Relaxed structures from a DFT study of these cases:
- HfCl4 adsorbed on a full inhibitor layer of benzotriazole (bound by benzotriazole → C6H4N3* + ½ H2; 4.7 per nm²) on bare Cu(111)
- the reaction HfCl4 → HfCl3* + Cl* at a full inhibitor layer of benzotriazole (bound by benzotriazole → C6H4N3* + ½ H2; 4.7 per nm²) on bare Cu(111)
- HfCl4 adsorbed on a full inhibitor layer of benzotriazole (bound by benzotriazole → C6H4N3* + ½ H2; 4.7 per nm²), less one molecule per cell, on bare Cu(111)
- the reaction HfCl4 → HfCl3* + Cl* at a full inhibitor layer of benzotriazole (bound by benzotriazole → C6H4N3* + ½ H2; 4.7 per nm²), less one molecule per cell, on bare Cu(111)

They can include metastable forms and reference structures, such as a clean host or a free molecule. Learned potentials proposed many of the starting structures, and made any amorphous part.

A slab (C42Cl4Cu108H28HfN21), relaxed in r2SCAN+rVV10 with the first 54 atoms held:
204
Lattice="13.0813 0 0 -6.5407 11.3288 0 0 0 30" pbc="T T F"
Cu 2.907 0 6
Cu 7.267 0 6
Cu 11.628 0 6
Cu 0.727 1.259 6
Cu 5.087 1.259 6
Cu 9.448 1.259 6
Cu -1.454 2.518 6
Cu 2.907 2.518 6
Cu 7.267 2.518 6
Cu 0.727 3.776 6
Cu 5.087 3.776 6
Cu 9.448 3.776 6
Cu -1.454 5.035 6
Cu 2.907 5.035 6
Cu 7.267 5.035 6
Cu -3.634 6.294 6
Cu 0.727 6.294 6
Cu 5.087 6.294 6
Cu -1.454 7.553 6
Cu 2.907 7.553 6
Cu 7.267 7.553 6
Cu -3.634 8.811 6
Cu 0.727 8.811 6
Cu 5.087 8.811 6
Cu -5.814 10.07 6
Cu -1.453 10.07 6
Cu 2.907 10.07 6
Cu 1.454 0 8.056
Cu 5.814 0 8.056
Cu 10.174 0 8.056
Cu -0.727 1.259 8.056
Cu 3.634 1.259 8.056
Cu 7.994 1.259 8.056
Cu 1.454 2.518 8.056
Cu 5.814 2.518 8.056
Cu 10.174 2.518 8.056
Cu -0.727 3.776 8.056
Cu 3.634 3.776 8.056
Cu 7.994 3.776 8.056
Cu -2.907 5.035 8.056
Cu 1.454 5.035 8.056
Cu 5.814 5.035 8.056
Cu -0.727 6.294 8.056
Cu 3.634 6.294 8.056
Cu 7.994 6.294 8.056
Cu -2.907 7.553 8.056
Cu 1.454 7.553 8.056
Cu 5.814 7.553 8.056
Cu -5.087 8.811 8.056
Cu -0.727 8.811 8.056
Cu 3.634 8.811 8.056
Cu -2.907 10.07 8.056
Cu 1.454 10.07 8.056
Cu 5.814 10.07 8.056
Cu 2.164 1.238 10.133
Cu 6.521 1.248 10.105
Cu 10.889 1.284 10.094
Cu -0.036 2.489 10.098
Cu 8.707 2.541 10.106
Cu 2.181 3.733 10.11
Cu 6.505 3.749 10.134
Cu -0.028 5.017 10.09
Cu 4.368 4.988 10.149
Cu 8.697 5.026 10.118
Cu -2.197 6.257 10.099
Cu 2.205 6.276 10.097
Cu 6.512 6.3 10.115
Cu 0.02 7.538 10.065
Cu 4.343 7.523 10.085
Cu 8.696 7.533 10.093
Cu -2.185 8.788 10.055
Cu 6.525 8.802 10.074
Cu -4.362 10.033 10.108
Cu 0.026 10.039 10.075
Cu 4.318 10.079 10.099
Cu -2.185 11.319 10.095
Cu 2.186 11.321 10.109
Cu 6.55 11.291 10.067
Cu 4.323 2.486 10.212
Cu 10.886 3.766 10.191
Cu 2.201 8.799 10.154
Cu -1.394 7.512 12.048
Cu 5.041 8.849 12.042
Cu -1.388 10.001 12.05
Cu 5.039 11.309 12.035
Cu 0.664 1.217 12.1
Cu 9.44 1.305 12.089
Cu 7.287 2.487 12.128
Cu 0.67 3.748 12.063
Cu 2.84 4.916 12.107
Cu 7.206 5.044 12.095
Cu 0.752 6.25 12.058
Cu 9.427 6.318 12.105
Cu 7.176 7.589 12.137
Cu 0.71 8.722 12.13
Cu -3.474 8.752 12.104
Cu 7.261 10.007 12.136
Cu -3.611 11.209 12.095
Cu 0.736 11.286 12.07
Cu 5.112 1.121 12.184
Cu 9.392 3.846 12.236
Cu -1.385 5.08 12.238
Cu 5.045 6.324 12.154
Cu 2.941 7.595 12.2
Cu 2.777 2.453 12.302
Cu 11.558 2.592 12.278
Cu 5.061 3.708 12.28
Cu 2.904 10.156 12.315
N 12.515 0.657 13.649
N 2.677 0.297 13.949
N 3.149 5.511 13.902
N -3.934 8.117 13.894
N 7.789 8.257 13.943
N 3.718 6.753 13.953
N 1.301 8.795 13.971
N 5.224 1.586 14.109
N 2.295 1.581 14.158
N 5.242 2.901 14.207
N 9.861 4.722 14.216
N -1.934 5.012 14.156
N 2.064 9.883 14.228
N 11.954 1.719 14.265
Cl 6.812 5.514 14.298
Cl 8.217 2.103 14.423
N 6.329 10.993 14.457
N 0.929 8.132 15.033
N -3.704 10.928 15.033
N 2.997 4.955 15.056
H -1.342 7.979 15.15
C -3.516 8.081 15.18
N 7.328 8.298 15.153
H -0.968 10.236 15.15
H 0.646 5.54 15.259
C 3.937 6.986 15.284
C 5.4 1.056 15.351
C -1.48 5.187 15.425
C 2.187 1.694 15.516
N 5.399 3.29 15.485
N 9.429 4.728 15.483
H 4.86 8.935 15.471
C 11.956 1.383 15.577
C 2.135 9.95 15.588
C 12.529 0.088 15.691
C -2.244 8.042 15.748
C -0.955 11.089 15.817
C -0.197 5.4 15.921
H 1.361 3.63 15.953
C 3.469 5.844 15.97
C 4.482 8.063 15.984
C -4.679 8.176 15.973
C 2.559 0.444 16.057
H 9.704 0.457 16.103
Hf 7.462 3.907 16.072
C 1.44 8.821 16.088
C 5.422 2.147 16.238
C -2.589 5.031 16.28
C 1.735 2.71 16.359
C 2.683 10.889 16.462
C 11.535 2.059 16.723
H 11.087 3.028 16.66
C 6.149 10.798 16.935
H 6.612 9.827 16.992
C -2.19 8.074 17.123
C -0.809 10.956 17.181
C -0.066 5.405 17.292
C 2.612 0.223 17.437
C 3.523 5.738 17.364
C 4.518 7.952 17.358
C -4.604 8.176 17.371
C 1.353 8.564 17.459
C 5.512 2.001 17.625
H -1.228 8.014 17.609
H -0.67 9.974 17.595
C 1.767 2.475 17.715
C -2.457 5.111 17.67
Cl 6.884 5.447 17.741
H 0.922 5.522 17.721
Cl 8.571 2.626 17.752
H 0.868 7.672 17.827
H -3.613 10.596 17.827
C 2.543 10.647 17.812
C 11.702 1.442 17.937
H 3.199 4.833 17.863
C -3.348 8.125 17.927
H 4.904 8.777 17.939
C 12.273 0.158 18.045
C 4.043 6.815 18.041
H 7.584 8.204 17.981
C 5.68 0.712 18.071
C -1.176 5.271 18.151
C 2.23 1.258 18.255
H 5.461 2.854 18.29
H 9.77 5.023 18.324
C 1.911 9.492 18.308
H 1.39 3.236 18.389
H 9.472 0.045 18.512
H 11.374 1.958 18.832
H -3.237 8.115 19.006
H 5.856 11.044 19.028
H 5.769 0.519 19.134
H 4.116 6.788 19.122
H -1.016 5.309 19.223
H 2.249 1.131 19.331
H 1.861 9.338 19.38

A slab (C36Cl4Cu108H24HfN18), relaxed in r2SCAN+rVV10 with the first 54 atoms held:
191
Lattice="13.0813 0 0 -6.5407 11.3288 0 0 0 30" pbc="T T F"
Cu 2.907 0 6
Cu 7.267 0 6
Cu 11.628 0 6
Cu 0.727 1.259 6
Cu 5.087 1.259 6
Cu 9.448 1.259 6
Cu -1.454 2.518 6
Cu 2.907 2.518 6
Cu 7.267 2.518 6
Cu 0.727 3.776 6
Cu 5.087 3.776 6
Cu 9.448 3.776 6
Cu -1.454 5.035 6
Cu 2.907 5.035 6
Cu 7.267 5.035 6
Cu -3.634 6.294 6
Cu 0.727 6.294 6
Cu 5.087 6.294 6
Cu -1.454 7.553 6
Cu 2.907 7.553 6
Cu 7.267 7.553 6
Cu -3.634 8.811 6
Cu 0.727 8.811 6
Cu 5.087 8.811 6
Cu -5.814 10.07 6
Cu -1.453 10.07 6
Cu 2.907 10.07 6
Cu 1.454 0 8.056
Cu 5.814 0 8.056
Cu 10.174 0 8.056
Cu -0.727 1.259 8.056
Cu 3.634 1.259 8.056
Cu 7.994 1.259 8.056
Cu 1.454 2.518 8.056
Cu 5.814 2.518 8.056
Cu 10.174 2.518 8.056
Cu -0.727 3.776 8.056
Cu 3.634 3.776 8.056
Cu 7.994 3.776 8.056
Cu -2.907 5.035 8.056
Cu 1.454 5.035 8.056
Cu 5.814 5.035 8.056
Cu -0.727 6.294 8.056
Cu 3.634 6.294 8.056
Cu 7.994 6.294 8.056
Cu -2.907 7.553 8.056
Cu 1.454 7.553 8.056
Cu 5.814 7.553 8.056
Cu -5.087 8.811 8.056
Cu -0.727 8.811 8.056
Cu 3.634 8.811 8.056
Cu -2.907 10.07 8.056
Cu 1.454 10.07 8.056
Cu 5.814 10.07 8.056
Cu 2.169 1.245 10.068
Cu 10.87 1.242 10.107
Cu -0.019 2.498 10.057
Cu 4.37 2.494 10.086
Cu 6.551 3.736 10.088
Cu 2.154 3.769 10.078
Cu 10.882 3.772 10.121
Cu -0.042 5.029 10.121
Cu 4.349 5.015 10.074
Cu 8.72 5.007 10.092
Cu -2.193 6.275 10.089
Cu 2.168 6.282 10.12
Cu 6.543 6.301 10.088
Cu 0.003 7.547 10.097
Cu 4.327 7.542 10.111
Cu 8.712 7.537 10.134
Cu -2.202 8.803 10.078
Cu 6.559 8.787 10.146
Cu -4.365 10.042 10.118
Cu 0.02 10.068 10.118
Cu 4.352 10.052 10.073
Cu -2.176 11.32 10.088
Cu 6.532 11.302 10.102
Cu 6.537 1.234 10.187
Cu 8.696 2.47 10.21
Cu 2.171 8.776 10.16
Cu 2.177 11.313 10.162
Cu -1.475 7.559 12.049
Cu 2.875 0.009 12.132
Cu 0.74 1.253 12.083
Cu 2.886 2.481 12.067
Cu 11.625 2.518 12.066
Cu 0.679 3.775 12.076
Cu 5.099 3.794 12.067
Cu 2.923 4.988 12.09
Cu 7.247 5.033 12.06
Cu 0.666 6.259 12.124
Cu 5.103 6.257 12.088
Cu 9.436 6.277 12.103
Cu 5.123 8.765 12.099
Cu 2.935 9.972 12.109
Cu -1.482 10.057 12.073
Cu 5.111 11.323 12.086
Cu 7.298 0.048 12.236
Cu 4.992 1.168 12.168
Cu 9.379 3.724 12.16
Cu -1.495 5.091 12.232
Cu -3.588 8.828 12.184
Cu 0.673 8.761 12.172
Cu 7.257 10.07 12.186
Cu 9.492 1.267 12.318
Cu 7.206 2.56 12.305
Cu 2.991 7.488 12.267
Cu 7.228 7.486 12.267
N 1.282 6.235 13.95
N 3.647 10.423 13.858
N 9.778 4.144 14.003
N -3.942 8.29 14.029
N 0.523 9.374 14.03
N 10.372 0.431 14.077
N 5.267 1.621 14.056
Cl 0.142 2.654 14.138
N -2.428 5.185 14.064
N 2.513 6.806 14.069
N 7.989 7.573 14.119
N 0.761 10.705 14.116
N 6.128 2.613 14.171
Cl 3.108 3.717 14.216
Cl -5.746 10.791 14.518
Hf 2.331 1.379 14.651
N 3.937 9.667 14.877
N 0.833 5.715 15.048
H -1.9 9.976 15.105
N 4.563 1.405 15.18
N 9.302 3.785 15.157
N 0.529 8.765 15.184
N 7.536 7.485 15.345
C -3.657 8.714 15.278
C 10.817 0.511 15.37
C 6.006 3.105 15.442
C -2.365 5.526 15.385
C 2.865 6.635 15.37
C 0.966 10.958 15.436
H 7.208 4.907 15.515
H 8.127 1.709 15.635
H -1.023 7.228 15.567
H 4.888 7.391 15.619
H 11.172 2.596 15.842
C -2.673 9.584 15.756
C 4.327 10.516 15.864
C 1.781 5.964 15.987
C 7.889 0.78 16.137
C 5.075 2.286 16.113
C 6.596 4.206 16.061
C 9.869 4.627 16.069
C -1.662 6.518 16.074
C 4.026 6.938 16.089
C -4.673 8.197 16.113
C 0.8 9.722 16.106
C 11.184 1.58 16.192
Cl 1.799 1.609 16.925
C -2.735 9.909 17.095
C 4.731 10.229 17.174
C 1.794 5.634 17.346
C 6.33 4.374 17.4
C -1.803 6.54 17.444
C 4.017 6.617 17.429
C 8.027 0.657 17.503
C 11.572 1.288 17.481
C 4.834 2.451 17.478
C 9.745 4.651 17.464
C -4.711 8.525 17.473
H 4.751 9.208 17.53
C 0.958 9.609 17.493
H -1.993 10.582 17.509
H 0.956 5.116 17.797
H 6.773 5.215 17.919
C -3.738 9.383 17.942
H 4.158 1.803 18.015
H 9.112 3.938 17.976
H 4.896 6.838 18.025
H -1.278 7.3 18.011
H 0.859 8.648 17.985
C 5.078 11.295 17.97
H 8.336 1.522 18.077
H -1.216 2.103 18.132
C 5.495 3.485 18.106
C -2.617 5.615 18.135
C 2.919 5.987 18.058
H 7.59 8.141 18.118
C 1.286 10.759 18.176
H -3.744 9.678 18.984
H 5.399 11.123 18.991
H 2.982 5.756 19.115
H 5.338 3.641 19.167
H -2.681 5.677 19.215
H 1.433 10.723 19.249

A slab (C36Cl4Cu108H24HfN18), relaxed in r2SCAN+rVV10 with the first 54 atoms held:
191
Lattice="13.0813 0 0 -6.5407 11.3288 0 0 0 30" pbc="T T F"
Cu 2.907 0 6
Cu 7.267 0 6
Cu 11.628 0 6
Cu 0.727 1.259 6
Cu 5.087 1.259 6
Cu 9.448 1.259 6
Cu -1.454 2.518 6
Cu 2.907 2.518 6
Cu 7.267 2.518 6
Cu 0.727 3.776 6
Cu 5.087 3.776 6
Cu 9.448 3.776 6
Cu -1.454 5.035 6
Cu 2.907 5.035 6
Cu 7.267 5.035 6
Cu -3.634 6.294 6
Cu 0.727 6.294 6
Cu 5.087 6.294 6
Cu -1.454 7.553 6
Cu 2.907 7.553 6
Cu 7.267 7.553 6
Cu -3.634 8.811 6
Cu 0.727 8.811 6
Cu 5.087 8.811 6
Cu -5.814 10.07 6
Cu -1.453 10.07 6
Cu 2.907 10.07 6
Cu 1.454 0 8.056
Cu 5.814 0 8.056
Cu 10.174 0 8.056
Cu -0.727 1.259 8.056
Cu 3.634 1.259 8.056
Cu 7.994 1.259 8.056
Cu 1.454 2.518 8.056
Cu 5.814 2.518 8.056
Cu 10.174 2.518 8.056
Cu -0.727 3.776 8.056
Cu 3.634 3.776 8.056
Cu 7.994 3.776 8.056
Cu -2.907 5.035 8.056
Cu 1.454 5.035 8.056
Cu 5.814 5.035 8.056
Cu -0.727 6.294 8.056
Cu 3.634 6.294 8.056
Cu 7.994 6.294 8.056
Cu -2.907 7.553 8.056
Cu 1.454 7.553 8.056
Cu 5.814 7.553 8.056
Cu -5.087 8.811 8.056
Cu -0.727 8.811 8.056
Cu 3.634 8.811 8.056
Cu -2.907 10.07 8.056
Cu 1.454 10.07 8.056
Cu 5.814 10.07 8.056
Cu 2.17 1.245 10.064
Cu 10.87 1.242 10.103
Cu -0.019 2.5 10.054
Cu 4.37 2.493 10.082
Cu 6.553 3.735 10.087
Cu 2.156 3.769 10.075
Cu 10.88 3.773 10.112
Cu -0.04 5.029 10.118
Cu 4.348 5.018 10.068
Cu 8.72 5.01 10.09
Cu -2.195 6.277 10.085
Cu 2.166 6.281 10.114
Cu 6.545 6.3 10.085
Cu 0.003 7.546 10.095
Cu 4.33 7.542 10.104
Cu 8.714 7.537 10.133
Cu -2.2 8.807 10.076
Cu 2.17 8.777 10.15
Cu 6.559 8.785 10.137
Cu -4.362 10.041 10.112
Cu 0.022 10.069 10.113
Cu 4.353 10.051 10.067
Cu -2.174 11.323 10.088
Cu 6.532 11.302 10.096
Cu 6.538 1.234 10.187
Cu 8.697 2.468 10.204
Cu 2.176 11.314 10.157
Cu -1.475 7.562 12.046
Cu 2.878 0.011 12.121
Cu 0.741 1.25 12.079
Cu 2.885 2.48 12.066
Cu 11.625 2.518 12.058
Cu 9.374 3.716 12.146
Cu 0.681 3.77 12.075
Cu 5.095 3.794 12.058
Cu 2.92 4.988 12.088
Cu 7.243 5.027 12.062
Cu 0.663 6.257 12.125
Cu 5.103 6.258 12.08
Cu 9.439 6.277 12.108
Cu 5.124 8.768 12.093
Cu 2.932 9.972 12.096
Cu -1.477 10.064 12.069
Cu 5.115 11.324 12.08
Cu 7.3 0.051 12.237
Cu 5 1.183 12.174
Cu -1.494 5.087 12.213
Cu 2.989 7.489 12.24
Cu -3.586 8.833 12.182
Cu 0.674 8.763 12.164
Cu 7.261 10.067 12.17
Cu 9.495 1.262 12.317
Cu 7.201 2.555 12.307
Cu 7.228 7.486 12.255
N 3.66 10.411 13.839
N 1.295 6.242 13.948
N 9.769 4.159 13.979
N -2.444 5.207 14.039
N 2.534 6.805 14.036
N -3.939 8.279 14.024
N 0.526 9.373 14.021
N 10.374 0.417 14.077
N 5.246 1.617 14.069
N 7.995 7.554 14.102
N 0.77 10.703 14.117
N 6.121 2.585 14.24
Cl 0.131 2.684 14.157
Cl 3.134 3.724 14.225
Cl -5.713 10.796 14.524
Hf 2.305 1.412 14.666
N 3.968 9.642 14.843
N 9.319 3.779 15.136
N 0.874 5.723 15.057
H -1.896 9.942 15.133
N 4.529 1.352 15.177
N 0.538 8.755 15.169
C 2.924 6.622 15.324
N 7.547 7.438 15.327
C -3.651 8.675 15.281
C 10.829 0.481 15.366
C -2.352 5.523 15.365
C 0.987 10.943 15.438
C 5.999 3.01 15.536
H 4.971 7.337 15.506
H -1.008 7.222 15.551
H 8.165 1.685 15.655
H 7.246 4.771 15.722
C -2.664 9.532 15.777
C 4.357 10.479 15.84
H 11.149 2.562 15.874
C 9.902 4.608 16.049
C 1.852 5.96 15.969
C 4.119 6.889 15.999
C 7.924 0.754 16.149
C -1.637 6.504 16.057
C -4.663 8.138 16.107
C 0.821 9.701 16.097
C 11.184 1.542 16.205
C 5.049 2.175 16.157
C 6.616 4.055 16.225
Cl 1.775 1.64 16.937
C -2.72 9.822 17.124
C 4.773 10.175 17.141
C 1.915 5.6 17.32
C 4.163 6.53 17.329
C 9.807 4.603 17.447
C -1.749 6.499 17.431
C 8.072 0.615 17.513
C 11.582 1.233 17.487
C 4.818 2.251 17.531
C -4.695 8.43 17.476
H 4.806 9.149 17.479
C 0.99 9.571 17.481
C 6.359 4.137 17.576
H -1.972 10.479 17.553
H 1.087 5.087 17.793
H 5.073 6.714 17.889
H 4.133 1.581 18.026
H 9.195 3.872 17.958
C 3.079 5.909 17.989
H -1.213 7.248 18.001
H 0.89 8.605 17.961
C -3.72 9.276 17.961
C 5.11 11.232 17.954
H 8.39 1.472 18.094
C -2.544 5.558 18.121
H 7.611 8.025 18.115
H 11.865 2.04 18.152
C 5.504 3.226 18.225
H 6.825 4.927 18.152
C 1.328 10.712 18.175
H 3.184 5.647 19.036
H -3.718 9.542 19.012
H 5.439 11.049 18.97
H -2.583 5.598 19.204
H 1.485 10.664 19.246
H 5.36 3.311 19.295

A slab (C36Cu108H24N18), relaxed in r2SCAN+rVV10 with the first 54 atoms held:
186
Lattice="13.0813 0 0 -6.5407 11.3288 0 0 0 27.5" pbc="T T F"
Cu 2.907 0 6
Cu 7.267 0 6
Cu 11.628 0 6
Cu 0.727 1.259 6
Cu 5.087 1.259 6
Cu 9.448 1.259 6
Cu -1.454 2.518 6
Cu 2.907 2.518 6
Cu 7.267 2.518 6
Cu 0.727 3.776 6
Cu 5.087 3.776 6
Cu 9.448 3.776 6
Cu -1.454 5.035 6
Cu 2.907 5.035 6
Cu 7.267 5.035 6
Cu -3.634 6.294 6
Cu 0.727 6.294 6
Cu 5.087 6.294 6
Cu -1.454 7.553 6
Cu 2.907 7.553 6
Cu 7.267 7.553 6
Cu -3.634 8.811 6
Cu 0.727 8.811 6
Cu 5.087 8.811 6
Cu -5.814 10.07 6
Cu -1.453 10.07 6
Cu 2.907 10.07 6
Cu 1.454 0 8.055
Cu 5.814 0 8.055
Cu 10.174 0 8.055
Cu -0.727 1.259 8.055
Cu 3.634 1.259 8.055
Cu 7.994 1.259 8.055
Cu 1.454 2.518 8.055
Cu 5.814 2.518 8.055
Cu 10.174 2.518 8.055
Cu -0.727 3.776 8.055
Cu 3.634 3.776 8.055
Cu 7.994 3.776 8.055
Cu -2.907 5.035 8.055
Cu 1.454 5.035 8.055
Cu 5.814 5.035 8.055
Cu -0.727 6.294 8.055
Cu 3.634 6.294 8.055
Cu 7.994 6.294 8.055
Cu -2.907 7.553 8.055
Cu 1.454 7.553 8.055
Cu 5.814 7.553 8.055
Cu -5.087 8.811 8.055
Cu -0.727 8.811 8.055
Cu 3.634 8.811 8.055
Cu -2.907 10.07 8.055
Cu 1.454 10.07 8.055
Cu 5.814 10.07 8.055
Cu 4.366 0.004 10.112
Cu 6.521 1.22 10.114
Cu 10.922 1.246 10.117
Cu 2.17 1.25 10.073
Cu -0.029 2.507 10.093
Cu 4.375 2.499 10.128
Cu 8.709 2.515 10.082
Cu 2.165 3.766 10.077
Cu 6.518 3.766 10.074
Cu 4.353 5.006 10.1
Cu 8.725 5.023 10.101
Cu -2.197 6.265 10.081
Cu 2.162 6.291 10.115
Cu 6.54 6.305 10.101
Cu 0.013 7.524 10.127
Cu 4.332 7.543 10.076
Cu -2.208 8.798 10.091
Cu 6.546 8.786 10.101
Cu 0.013 10.044 10.097
Cu -4.359 10.051 10.079
Cu 4.333 10.07 10.134
Cu 2.177 11.307 10.068
Cu 6.53 11.304 10.095
Cu 10.897 3.752 10.173
Cu -0.032 5.041 10.16
Cu 8.715 7.541 10.162
Cu 2.167 8.799 10.15
Cu 9.458 1.257 12.034
Cu 2.895 0.02 12.088
Cu 7.297 0.037 12.126
Cu 0.762 1.239 12.087
Cu 2.877 2.505 12.094
Cu 7.219 2.497 12.063
Cu 0.729 3.74 12.102
Cu 2.892 4.985 12.086
Cu 7.238 5.023 12.062
Cu -3.631 6.305 12.145
Cu 5.068 6.28 12.079
Cu -1.484 7.544 12.055
Cu 5.096 8.781 12.081
Cu -5.792 10.051 12.088
Cu -1.458 10.055 12.078
Cu 5.059 1.167 12.246
Cu -1.425 2.538 12.234
Cu 9.332 3.67 12.157
Cu 5.069 3.83 12.185
Cu -1.47 5.061 12.235
Cu 7.196 7.475 12.242
Cu 2.978 7.57 12.154
Cu 0.628 8.715 12.173
Cu -3.582 8.868 12.194
Cu 2.902 10.094 12.202
Cu 5.104 11.226 12.171
Cu 0.704 6.205 12.26
N 1.63 10.561 13.826
N -2.701 5.422 13.875
N 11.918 0.452 14.013
N 12.01 1.809 14.045
N 5.315 3.216 14.008
N 9.528 4.342 13.972
N 2.609 7.128 14.001
N -4.342 8.842 13.99
N 0.802 9.471 13.988
N 5.281 1.859 14.083
N 1.509 6.337 14.08
N 7.721 7.943 14.089
H 9.55 1.544 14.868
C -2.623 5.931 15.144
H -1.214 7.597 15.088
H -2.515 10.779 15.105
C 1.796 11.084 15.08
N 9.064 4.153 15.164
H 5.617 5.84 15.157
H 4.658 8.793 15.16
C -4.142 9.33 15.238
N 0.449 9.278 15.215
N 5.613 11.211 15.162
N 5.426 1.41 15.3
C -0.749 2.127 15.325
C 5.497 3.666 15.27
N 1.165 6.062 15.31
C 2.976 7.406 15.272
N 7.271 7.811 15.305
H -0.51 4.291 15.406
C 9.028 0.874 15.54
C -1.873 6.976 15.682
C -3.24 10.275 15.733
C 5.625 4.958 15.787
C 3.973 8.238 15.791
C -0.514 3.355 15.948
C 9.626 5.123 15.947
C 12.409 0.903 16.03
C 1.059 10.257 15.951
C 5.559 2.515 16.089
C 2.06 6.716 16.101
C 8.01 8.665 16.07
C 8.995 1.105 16.899
C -1.984 7.17 17.043
C 5.806 5.056 17.148
C -3.305 10.53 17.086
C 4.019 8.349 17.163
H 9.521 1.966 17.296
C -0.237 3.314 17.297
C 9.508 5.343 17.322
C 1.036 10.496 17.327
C -0.399 0.881 17.403
C -5.111 8.926 17.444
C 5.736 2.635 17.473
C 2.136 6.829 17.494
H -1.414 7.972 17.498
H -2.625 11.26 17.51
H 5.916 6.039 17.589
H 4.757 9.007 17.609
C 8.294 0.255 17.782
H -0.048 4.245 17.818
H 8.855 4.726 17.927
C -2.821 6.371 17.852
C -4.221 9.862 17.93
H 6.191 11.274 17.944
C -0.19 2.098 18.017
C 5.852 3.912 17.98
C 3.121 7.649 18.003
H 0.487 9.846 17.996
H 5.789 1.759 18.105
H 1.436 6.308 18.135
H 7.275 8.404 18.09
H 8.313 0.477 18.842
H -2.875 6.582 18.914
H 5.988 4.05 19.047
H -4.22 10.097 18.989
H 0.027 2.128 19.079
H 3.204 7.778 19.076
